Relaxed structures: TiSi2 on Cd2SeTe(110)

The contact is strained to fit the semiconductor's face, in one or more orientations, and the learned potential PET-MAD chose the terminations. DFT then relaxed each cell, with the semiconductor's middle held.

A periodic cell with two interfaces (Cd43Se24Si64Te26Ti40), relaxed in r2SCAN:
197
Lattice="4.5008 6.3242 0 -13.5023 6.3242 0 -0.4335 3.181 39.9419" pbc="T T T"
Te -2.25 1.581 0
Cd -9.002 6.213 0
Cd -4.501 6.213 0
Cd 0 6.213 0
Te -11.252 7.905 0
Te -6.751 7.905 0
Te -2.25 7.905 0
Cd -9.002 12.537 0
Cd -2.25 3.273 2.25
Se -9.002 4.744 2.25
Se -4.501 4.744 2.25
Se 0 4.744 2.25
Cd -11.252 9.598 2.25
Cd -6.751 9.598 2.25
Cd -2.25 9.598 2.25
Se -9.001 11.068 2.25
Te -2.25 1.581 4.5
Cd -9.002 6.213 4.5
Cd -4.501 6.213 4.5
Cd 0 6.213 4.5
Te -11.252 7.905 4.5
Te -6.751 7.905 4.5
Te -2.25 7.905 4.5
Cd -9.002 12.537 4.5
Se -4.559 10.921 6.62
Se -4.503 4.692 6.69
Se 0.048 4.705 6.714
Se -8.965 11.093 6.719
Cd -2.213 3.203 6.83
Cd -2.294 9.542 6.834
Cd -11.134 9.563 6.802
Cd -6.837 9.444 6.878
Cd -4.473 6.656 8.405
Cd 0.114 6.722 8.36
Cd -9.144 12.821 8.777
Cd -9.053 5.77 9.039
Te -11.108 7.793 9.01
Te -6.873 7.765 9.21
Te -2.28 1.876 9.266
Te -2.237 8.04 9.27
Cd -6.432 10.351 10.614
Se -8.925 11.135 10.815
Cd -3.667 10.149 11.118
Cd -10.584 9.068 11.515
Te 0.113 2.483 12.421
Se -6.737 5.484 12.747
Se 1.06 8.64 12.979
Se -5.788 11.858 13.042
Cd -8.44 12.483 13.141
Cd -1.457 9.353 13.296
Te -4.778 8.274 13.404
Te -1.657 5.668 13.508
Te -8.407 8.668 13.475
Te 1.924 5.208 13.623
Ti -8.491 6.029 14.841
Ti -1.831 2.923 14.871
Ti 0.202 7.185 14.888
Ti -12.217 8.851 14.912
Ti -6.513 10.266 14.898
Ti -5.44 5.624 14.957
Ti -2.885 7.493 15.087
Ti -9.61 10.617 15.087
Si -0.114 4.487 15.948
Si -3.224 4.976 15.927
Si 2.432 6.641 15.928
Si -9.998 8.122 15.911
Si -4.282 9.813 15.927
Si -8.026 12.422 15.893
Si -6.837 7.626 15.972
Si -1.269 9.295 15.955
Si -0.49 1.933 16.824
Si -5.861 11.818 16.833
Si -7.227 5.097 16.861
Si -4.695 7.004 16.934
Si 0.878 8.664 16.868
Si -11.463 10.174 16.93
Si -1.625 6.628 16.998
Si -8.361 9.757 16.982
Ti 0.642 6.009 17.831
Ti -11.785 7.562 17.848
Ti -6.088 9.171 17.824
Ti -9.832 11.928 17.848
Ti -1.968 4.018 17.881
Ti -5.016 4.419 17.893
Ti -8.72 7.169 17.862
Ti -3.069 8.766 17.864
Si 0.279 3.379 18.809
Si -6.457 6.549 18.818
Si -0.813 8.137 18.839
Si -4.52 10.906 18.83
Si -7.569 11.296 18.811
Si -3.397 6.125 18.893
Si 2.211 7.734 18.854
Si -10.177 9.274 18.877
Si -1.201 5.473 19.845
Si -7.946 8.661 19.807
Si -2.343 10.224 19.85
Si -9.118 13.368 19.845
Si -3.782 3.494 19.907
Si 1.827 5.079 19.88
Si -10.545 6.652 19.873
Si -4.894 8.253 19.874
Ti -1.52 2.843 20.817
Ti -8.271 6.029 20.798
Ti -2.649 7.603 20.832
Ti -12.024 8.781 20.847
Ti -6.362 10.377 20.833
Ti -9.419 10.765 20.8
Ti -5.228 5.63 20.859
Ti 0.37 7.204 20.865
Si -9.781 8.152 21.735
Si -4.078 9.749 21.749
Si 0.056 4.578 21.841
Si -2.98 4.977 21.806
Si 2.625 6.551 21.786
Si -6.638 7.76 21.76
Si -1.064 9.331 21.843
Si -7.809 12.498 21.801
Si -7.064 5.116 22.831
Si -4.477 7.098 22.812
Si 1.111 8.662 22.806
Si -8.204 9.82 22.798
Si -11.27 10.206 22.824
Si -5.614 11.855 22.8
Si -0.304 1.904 22.858
Si -1.447 6.69 22.861
Ti -8.468 7.261 23.64
Ti -5.891 9.285 23.672
Ti -4.811 4.482 23.796
Ti 0.8 6.013 23.812
Ti -11.557 7.561 23.832
Ti -9.665 11.916 23.803
Ti -1.81 4.045 23.864
Ti -2.936 8.876 23.888
Si -7.332 11.274 24.607
Si 2.364 7.766 24.728
Si 0.451 3.368 24.798
Si -3.189 6.172 24.839
Si -0.664 8.201 24.781
Si -9.916 9.23 24.762
Si -4.326 11.131 24.805
Si -6.502 6.436 24.923
Si -7.595 8.802 25.475
Si -4.794 8.052 25.559
Si -8.99 13.436 25.724
Si -1.037 5.537 25.76
Si -1.979 10.227 25.844
Si -11.421 11.277 25.754
Si 0.835 9.845 25.918
Ti -9.215 7.064 26.393
Ti -5.987 10.323 26.624
Ti -1.359 2.754 26.691
Ti -4.962 5.742 26.75
Ti 0.545 7.251 26.739
Ti -2.473 7.726 26.728
Ti -9.111 10.717 26.703
Ti -11.765 8.76 26.769
Si -7.056 12.524 26.761
Se -4.761 8.31 27.994
Te -10.735 12.771 27.978
Cd -3.516 11.473 28.101
Cd -2.138 5.165 28.281
Se -9.657 8.799 28.342
Se 0.128 2.979 28.635
Se -0.924 7.686 28.769
Te -7.17 11.242 30.595
Te -2.628 11.079 30.828
Te -2.804 4.562 30.975
Cd -0.544 9.17 30.989
Te -11.679 11.343 31.011
Cd -9.461 9.672 31.093
Cd -0.302 3.328 31.418
Cd -5.023 9.761 31.418
Cd -7.117 12.644 33.035
Cd -7.244 6.443 33.137
Cd -2.722 6.388 33.131
Se -9.438 7.939 33.159
Se -4.96 7.876 33.233
Cd 1.851 6.526 33.275
Se -0.498 7.85 33.282
Se -9.34 14.175 33.312
Cd -0.433 3.07 35.442
Te -2.684 4.762 35.442
Cd -9.435 9.394 35.442
Cd -4.934 9.394 35.442
Cd -0.433 9.394 35.442
Te -11.685 11.086 35.442
Te -7.185 11.086 35.442
Te -2.684 11.086 35.442
Cd -7.185 6.454 37.692
Cd -2.684 6.454 37.692
Cd 1.817 6.454 37.692
Se -9.435 7.925 37.692
Se -4.934 7.925 37.692
Se -0.433 7.925 37.692
Cd -7.185 12.779 37.692
Se -9.435 14.249 37.692

A periodic cell with two interfaces (Cd46Se26Si70Te24Ti40), relaxed in r2SCAN:
206
Lattice="4.5008 6.3242 0 -13.5023 6.3242 0 -3.0039 1.0981 41.0213" pbc="T T T"
Te -2.25 1.581 0
Cd -9.002 6.213 0
Cd -4.501 6.213 0
Cd 0 6.213 0
Te -11.252 7.905 0
Te -6.751 7.905 0
Te -2.25 7.905 0
Cd -9.002 12.537 0
Cd -6.751 3.273 2.25
Cd -2.25 3.273 2.25
Se -9.002 4.744 2.25
Se -4.501 4.744 2.25
Se 0 4.744 2.25
Cd -11.252 9.598 2.25
Cd -6.751 9.598 2.25
Se -9.002 11.068 2.25
Te -2.25 1.581 4.5
Cd -9.002 6.213 4.5
Cd -4.501 6.213 4.5
Cd 0 6.213 4.5
Te -11.252 7.905 4.5
Te -6.751 7.905 4.5
Te -2.25 7.905 4.5
Cd -9.001 12.537 4.5
Se -8.999 10.918 6.599
Se -8.987 4.702 6.704
Se -4.501 4.672 6.677
Cd -6.732 3.193 6.827
Cd -2.211 3.249 6.787
Se -0.024 4.81 6.757
Cd -11.344 9.589 6.775
Cd -6.725 9.499 6.864
Cd -8.898 6.689 8.392
Cd -8.925 12.291 8.834
Cd -4.587 6.145 8.885
Cd -0.052 6.464 8.902
Te -2.097 1.514 8.993
Te -11.312 7.861 9.012
Te -2.432 7.956 9.165
Te -6.666 8 9.274
Se -4.655 4.263 10.792
Cd -11.156 9.876 10.983
Se 0.055 4.922 11.057
Se -8.844 11.015 11.074
Cd -2.109 3.326 11.167
Cd -2.508 9.353 11.749
Cd -7.142 9.261 12.117
Cd -4.295 5.258 13.111
Se -4.766 10.223 13.11
Cd 1.026 6.005 13.348
Te -6.829 6.804 13.715
Te -2.024 2.318 13.819
Te -2.061 7.497 13.822
Te -11.089 9.746 13.925
Se -12.188 5.662 14.091
Si -4.693 9.083 15.272
Si -4.71 3.988 15.471
Ti -8.604 5.236 15.471
Si -9.302 7.704 15.5
Ti 0.299 2.599 15.595
Si -0.234 5.172 15.627
Si -13.799 6.414 15.579
Ti -4.229 6.522 15.553
Ti 0.279 7.717 15.587
Ti -8.739 10.185 15.597
Ti -2.287 3.813 16.43
Ti -6.803 7.706 16.422
Ti -2.297 8.928 16.404
Ti -11.31 6.395 16.493
Ti -11.303 11.395 16.471
Si -6.26 10.24 16.694
Si -6.309 5.193 16.771
Si -1.856 6.42 16.829
Si -1.886 1.342 16.905
Si -10.83 8.921 16.9
Si -4.389 7.688 17.738
Si -4.396 2.611 17.758
Si 0.116 3.853 17.82
Si -8.869 6.417 17.756
Si -8.868 11.466 17.792
Si -8.419 3.924 17.968
Si -3.927 5.153 17.951
Si 0.552 6.396 17.994
Si -12.936 7.676 18.028
Si -8.416 8.966 18.006
Si -11.052 5.213 18.942
Si -6.554 6.489 18.926
Si -2.054 7.76 18.942
Si -2.055 2.691 18.988
Si -11.061 10.263 18.997
Ti -5.978 3.962 19.235
Ti -5.974 9.022 19.212
Ti -1.493 5.227 19.26
Ti -10.485 7.736 19.275
Ti -10.495 12.799 19.263
Ti -8.611 5.232 20.184
Ti -4.107 6.491 20.174
Ti 0.381 7.758 20.205
Ti -13.116 9.02 20.227
Ti -8.607 10.286 20.212
Si -3.557 3.97 20.517
Si 0.941 5.239 20.542
Si -12.54 6.49 20.53
Si -8.038 7.767 20.516
Si -3.547 9.036 20.504
Si -6.184 5.249 21.436
Si -6.174 10.302 21.441
Si -1.679 1.466 21.467
Si -1.683 6.526 21.459
Si -10.682 9.046 21.474
Si -5.711 2.731 21.71
Si -1.216 3.999 21.716
Si -10.209 6.521 21.723
Si -5.701 7.781 21.692
Si -10.212 11.577 21.72
Si -8.348 4.026 22.643
Si -3.838 5.291 22.646
Si 0.65 6.551 22.675
Si -12.852 7.813 22.67
Si -8.348 9.076 22.662
Ti -3.287 2.768 22.964
Ti -7.777 6.554 22.95
Ti -3.275 7.822 22.963
Ti -12.288 10.345 22.971
Ti -7.781 11.605 22.952
Ti -5.907 4.031 23.912
Ti -1.411 5.3 23.914
Ti -10.405 7.812 23.94
Ti -5.906 9.082 23.886
Ti -10.403 12.865 23.918
Si -0.841 2.773 24.231
Si -9.842 5.295 24.241
Si -5.349 6.561 24.174
Si -9.864 10.359 24.228
Si -0.855 7.833 24.26
Si -7.986 7.86 25.147
Si -3.465 4.083 25.183
Si 1.042 5.31 25.193
Si -12.456 6.566 25.168
Si -3.47 9.139 25.172
Si -3.005 1.507 25.384
Si -7.52 5.347 25.424
Si -2.981 6.584 25.45
Si -12.017 9.127 25.415
Si -7.524 10.377 25.394
Si -5.641 7.909 26.282
Si -5.625 2.801 26.431
Si -1.084 4.113 26.433
Si -10.131 6.587 26.509
Si -10.142 11.682 26.453
Ti -14.087 7.912 26.638
Ti -5.122 10.395 26.628
Ti -0.544 6.658 26.736
Ti -9.605 9.131 26.657
Ti -5.101 5.377 26.791
Ti -3.173 2.793 27.49
Ti -3.305 7.865 27.588
Ti -12.194 10.438 27.604
Ti -7.764 11.683 27.593
Ti -7.663 6.628 27.671
Si -7.204 9.158 27.724
Si -7.281 4.05 27.761
Si -2.662 5.235 27.867
Si 1.829 6.683 27.931
Si -11.735 7.917 27.894
Se -5.286 6.886 28.941
Cd -0.825 2.687 29.25
Se -1.754 6.772 29.339
Cd -9.722 9.864 29.364
Cd -4.981 4.163 29.471
Cd -5.771 10.517 29.605
Se -12.1 6.345 29.891
Se -11.783 11.7 29.939
Se -8.083 5.596 30.013
Te -5.048 2.796 31.942
Cd 1.533 7.16 32.033
Cd -2.91 7.609 31.957
Te -5.369 8.92 31.975
Cd -7.516 7.084 32.104
Te -14.307 8.975 32.064
Te -9.59 9.022 32.056
Cd -11.925 7.553 32.353
Se -2.984 5.975 34.173
Cd -5.242 10.609 34.208
Cd -5.163 4.404 34.272
Cd -0.834 4.414 34.282
Se -11.962 5.808 34.34
Cd -9.739 10.724 34.269
Se -12.033 12.109 34.316
Se -7.488 5.724 34.386
Te -5.254 2.679 36.521
Cd -12.005 7.311 36.521
Cd -7.505 7.311 36.521
Cd -3.004 7.311 36.521
Cd 1.497 7.311 36.521
Te -14.256 9.003 36.521
Te -9.755 9.003 36.521
Te -5.254 9.003 36.521
Cd -9.755 4.372 38.771
Cd -5.254 4.372 38.771
Cd -0.754 4.372 38.771
Se -12.005 5.842 38.771
Se -7.505 5.842 38.771
Se -3.004 5.842 38.771
Cd -9.755 10.696 38.771
Se -12.005 12.166 38.771

A periodic cell with two interfaces (Cd43Se25Si72Te21Ti37), relaxed in r2SCAN:
198
Lattice="4.5008 6.3242 0 -13.5023 6.3242 0 -1.6855 1.9845 39.0675" pbc="T T T"
Te -2.25 1.581 0
Cd -9.002 6.213 0
Cd -4.501 6.213 0
Cd 0 6.213 0
Te -11.252 7.905 0
Te -6.751 7.905 0
Te -2.25 7.905 0
Cd -9.002 12.537 0
Cd -6.751 3.273 2.25
Cd -2.25 3.273 2.25
Se -9.002 4.744 2.25
Se -4.501 4.744 2.25
Se 0 4.744 2.25
Cd -11.252 9.598 2.25
Cd -6.751 9.598 2.25
Se -9.002 11.068 2.25
Te -2.25 1.581 4.5
Cd -9.002 6.213 4.5
Cd -4.501 6.213 4.5
Cd 0 6.213 4.5
Te -11.252 7.905 4.5
Te -6.751 7.905 4.5
Te -2.25 7.905 4.5
Cd -9.002 12.537 4.5
Cd -2.276 3.324 6.716
Se -8.958 4.727 6.734
Se 0.003 4.751 6.701
Cd -11.264 9.612 6.745
Cd -2.208 9.621 6.744
Se -8.982 10.964 6.655
Se -4.507 4.792 6.808
Cd -6.686 9.52 6.838
Cd -0.128 6.549 8.646
Cd -8.778 6.367 8.819
Te -11.243 7.689 8.806
Cd -9.122 12.523 8.783
Te -2.252 1.707 9.04
Te -2.431 8.009 9.093
Cd -4.473 6.049 9.248
Te -6.586 8.033 9.246
Se -9.372 10.682 10.874
Se 0.105 5.296 10.979
Se -4.49 4.321 11.339
Cd -1.925 3.445 11.45
Cd -10.783 8.421 11.455
Se -8.754 5.866 11.749
Se 0.049 1.409 11.837
Cd -6.886 9.45 11.77
Ti 2.376 5.924 11.864
Cd -2.394 7.995 11.901
Si -5.058 5.382 13.447
Ti -0.46 5.923 13.483
Ti -9.501 10.192 13.537
Si -5.093 10.728 13.51
Si -9.55 7.458 13.646
Ti -5.003 8.036 13.629
Si -0.489 8.568 13.663
Si -9.583 12.791 13.833
Si -0.534 3.262 13.854
Si 1.599 4.489 14.023
Si 1.62 7.396 13.978
Ti -2.982 3.815 14.144
Ti -7.479 5.942 14.11
Si -2.977 6.433 14.079
Ti -12.021 8.025 14.128
Si -3.018 9.567 14.054
Si -7.449 11.596 14.101
Si -7.497 8.581 14.191
Ti -5.677 3.831 15.672
Ti -10.173 5.925 15.729
Si -1.161 7.366 15.7
Ti -1.189 1.693 15.827
Si -5.681 9.486 15.77
Si -10.206 11.498 15.849
Si -1.235 4.542 15.904
Si -5.714 6.593 15.857
Si -10.233 8.71 15.867
Ti -3.608 8.035 16.241
Si -3.604 5.248 16.314
Ti 0.893 5.93 16.329
Si -8.102 7.335 16.349
Ti -8.103 10.126 16.333
Si -3.625 2.386 16.405
Si 0.897 3.133 16.352
Si -8.102 4.508 16.395
Si -12.601 6.587 16.409
Si -6.348 5.251 18.028
Si -1.86 3.147 18.061
Ti -1.85 5.924 18.082
Si 2.614 6.621 18.12
Si -10.852 7.356 18.057
Ti -6.345 8.032 18.053
Si -1.889 8.718 18.076
Ti -10.857 10.133 18.08
Si -6.382 10.838 18.096
Ti -4.289 3.805 18.631
Ti -8.787 5.912 18.641
Si -4.275 6.611 18.642
Si 0.22 7.353 18.6
Ti -13.283 8.034 18.641
Si -4.268 9.473 18.57
Si -8.779 11.568 18.608
Si 0.214 4.5 18.69
Si -8.776 8.715 18.658
Si 1.96 5.244 20.345
Si -2.533 7.365 20.312
Ti 1.978 8.051 20.336
Si -7.031 9.454 20.31
Ti -2.522 10.159 20.318
Ti -7.028 12.265 20.332
Si -2.549 4.495 20.391
Si -7.023 6.609 20.36
Si -11.538 8.704 20.392
Si -0.422 3.136 20.882
Si -4.919 5.239 20.858
Ti -0.471 5.934 20.898
Si -9.427 7.332 20.883
Ti -4.959 8.043 20.892
Si -0.459 8.715 20.921
Ti -9.464 10.142 20.904
Si -4.96 10.808 20.921
Si -9.457 12.937 20.925
Si -3.181 3.132 22.57
Si -7.692 5.243 22.574
Si 1.278 6.645 22.63
Si -12.198 7.37 22.567
Si -7.702 10.86 22.574
Ti -3.209 5.917 22.677
Ti -7.686 8.042 22.653
Si -3.218 8.692 22.683
Ti -12.218 10.162 22.707
Ti -5.597 3.822 23.145
Si -1.125 7.379 23.132
Si -5.591 9.457 23.105
Si -10.116 11.596 23.066
Si -1.133 4.528 23.183
Ti -10.133 5.916 23.247
Si -5.619 6.629 23.21
Si -10.128 8.709 23.196
Ti -1.129 1.711 23.27
Si -8.245 9.648 24.69
Si 0.665 5.437 24.799
Si -8.307 6.469 24.829
Ti 0.648 8.06 24.85
Ti -3.83 10.125 24.815
Ti -8.371 12.222 24.822
Si -3.851 7.458 24.881
Si -12.819 8.69 24.895
Si -3.862 4.412 24.971
Si -6.213 5.248 25.221
Si -10.761 7.35 25.313
Si -1.738 8.748 25.349
Ti -10.787 10.161 25.318
Si -1.747 3.211 25.421
Si -10.756 12.834 25.444
Ti -6.341 7.99 25.506
Si -6.18 10.719 25.529
Ti -1.803 5.992 25.558
Te -9.203 8.662 26.992
Se -7.147 12.246 27.122
Cd 0.326 4.22 27.175
Se 1.996 7.973 27.169
Cd -7.819 4.584 27.472
Cd -4.119 5.307 27.546
Se -6.202 6.891 27.969
Se -1.634 6.204 28.065
Te -4.13 3.582 29.949
Te -12.893 9.785 29.931
Te -3.92 9.857 30.021
Te -8.419 10.198 29.969
Cd -1.751 8.039 30.052
Cd -6.316 8.357 30.163
Cd -1.808 2.155 30.38
Cd -10.485 8.579 30.71
Cd -4.002 5.203 32.247
Cd 0.494 5.201 32.221
Cd -8.304 5.202 32.267
Se -6.172 6.773 32.339
Cd -8.441 11.611 32.332
Se -10.753 13.026 32.341
Se -10.613 6.643 32.426
Se -1.731 6.656 32.353
Cd -1.685 1.873 34.567
Te -3.936 3.565 34.567
Cd -10.687 8.198 34.567
Cd -6.186 8.198 34.567
Cd -1.685 8.198 34.567
Te -12.937 9.889 34.567
Te -8.437 9.889 34.567
Te -3.936 9.889 34.567
Cd -8.437 5.258 36.817
Cd -3.936 5.258 36.817
Cd 0.565 5.258 36.817
Se -10.687 6.728 36.817
Se -6.186 6.728 36.817
Se -1.685 6.728 36.817
Cd -8.437 11.582 36.817
Se -10.687 13.052 36.817

A periodic cell with two interfaces (Cd19Se14Si32Te11Ti21), relaxed in r2SCAN:
97
Lattice="4.5008 6.3242 0 -4.5008 6.3242 0 1.5503 2.2031 38.5868" pbc="T T T"
Cd 0 6.213 0
Te -2.25 7.905 0
Te 2.25 7.905 0
Cd 0 12.537 0
Cd 2.25 3.273 2.25
Se 0 4.744 2.25
Cd 2.25 9.598 2.25
Se 0 11.068 2.25
Cd 0 6.213 4.5
Te -2.25 7.905 4.5
Te 2.25 7.905 4.5
Cd 0 12.537 4.5
Cd 2.253 3.346 6.702
Se -0.033 4.754 6.729
Se 0.057 11.029 6.715
Cd 2.291 9.537 6.776
Cd -0.122 6.482 8.729
Cd 0.019 12.643 8.795
Te -2.349 8.142 9.045
Te 2.247 7.903 9.067
Se 0.043 5.949 11.529
Se 0.233 12.072 11.551
Cd -1.659 8.814 11.764
Ti 2.428 6.644 11.887
Se 2.58 9.01 12.42
Ti 0.255 1.393 13.474
Ti 0.342 7.718 13.51
Ti -0.903 4.671 13.556
Ti -0.772 10.849 13.563
Si 1.346 3.578 14.434
Si 2.522 6.581 14.424
Si -1.977 6.767 14.508
Si 1.349 9.793 14.653
Si 0.349 12.079 15.447
Si 0.329 5.686 15.464
Si -0.869 8.765 15.491
Si 3.661 8.762 15.526
Ti -1.901 4.711 16.407
Ti 2.596 4.672 16.382
Ti 1.429 7.825 16.416
Ti -3.09 7.882 16.446
Si 0.344 3.722 17.343
Si 0.35 9.992 17.346
Si 3.674 6.844 17.357
Si -0.824 6.863 17.374
Si 1.423 5.785 18.407
Si -1.891 8.95 18.433
Si 2.605 8.952 18.413
Si 1.414 12.114 18.411
Ti -0.821 4.813 19.35
Ti 0.35 7.972 19.346
Ti 4.845 7.981 19.338
Ti -0.817 11.135 19.328
Si 1.429 3.843 20.249
Si 1.428 10.161 20.245
Si -1.905 7.008 20.254
Si 2.598 6.995 20.252
Si 0.367 5.928 21.321
Si -0.836 9.079 21.329
Si 3.669 9.076 21.326
Si 0.366 12.247 21.328
Ti 2.605 4.941 22.266
Ti -3.069 8.099 22.296
Ti 1.435 8.106 22.292
Ti 2.604 11.254 22.267
Si 0.362 3.999 23.123
Si -0.827 7.132 23.122
Si 0.364 10.322 23.111
Si 3.679 7.121 23.163
Si 1.381 6.058 24.141
Si -1.824 9.255 24.124
Si 2.678 9.206 24.18
Si 1.401 12.351 24.159
Ti -0.777 4.95 25.2
Ti 0.327 8.113 25.168
Ti 4.915 8.127 25.152
Ti -0.785 11.266 25.186
Se 1.361 3.898 26.211
Se 1.321 10.263 26.207
Se -1.732 7.063 26.298
Te 2.777 7.142 26.585
Te -0.714 10.175 29.375
Te 3.785 10.227 29.379
Cd 1.522 2.52 30.219
Cd 1.551 8.823 30.197
Cd -0.708 5.399 31.733
Cd 3.795 5.371 31.716
Se 1.553 6.868 31.926
Se 1.534 13.195 31.926
Cd -2.95 8.416 34.087
Cd 1.55 8.416 34.087
Te -0.7 10.108 34.087
Te 3.801 10.108 34.087
Cd -0.7 5.476 36.337
Cd 3.801 5.476 36.337
Se 1.55 6.947 36.337
Se 1.55 13.271 36.337
